Relaxed crystal structures

BaCl2 (P4/nmm), relaxed in r2SCAN:
{"group": "P4/nmm", "origin": 2, "cell": {"a": 4.785, "c": 7.966}, "sites": [["Ba", "2c", 0.25, 0.25, 0.2437], ["Cl", "2c", 0.25, 0.25, 0.6346], ["Cl", "2a", 0.75, 0.25, 0]]}

MgClF (P4/nmm), relaxed in r2SCAN:
{"group": "P4/nmm", "origin": 2, "cell": {"a": 3.426, "c": 7.938}, "sites": [["Mg", "2c", 0.25, 0.25, 0.1502], ["Cl", "2c", 0.25, 0.25, 0.6893], ["F", "2a", 0.75, 0.25, 0]]}

SrBrCl (P4/nmm), relaxed in r2SCAN:
{"group": "P4/nmm", "origin": 2, "cell": {"a": 4.707, "c": 7.766}, "sites": [["Sr", "2c", 0.25, 0.25, 0.2304], ["Br", "2c", 0.25, 0.25, 0.6319], ["Cl", "2a", 0.75, 0.25, 0]]}

CaBrCl (P4/nmm), relaxed in r2SCAN:
{"group": "P4/nmm", "origin": 2, "cell": {"a": 4.595, "c": 7.327}, "sites": [["Ca", "2c", 0.25, 0.25, 0.2263], ["Br", "2c", 0.25, 0.25, 0.6254], ["Cl", "2a", 0.75, 0.25, 0]]}

SrBrCl (P4/nmm), relaxed in PBEsol:
{"group": "P4/nmm", "origin": 2, "cell": {"a": 4.636, "c": 7.668}, "sites": [["Sr", "2c", 0.25, 0.25, 0.2312], ["Br", "2c", 0.25, 0.25, 0.6327], ["Cl", "2a", 0.75, 0.25, 0]]}
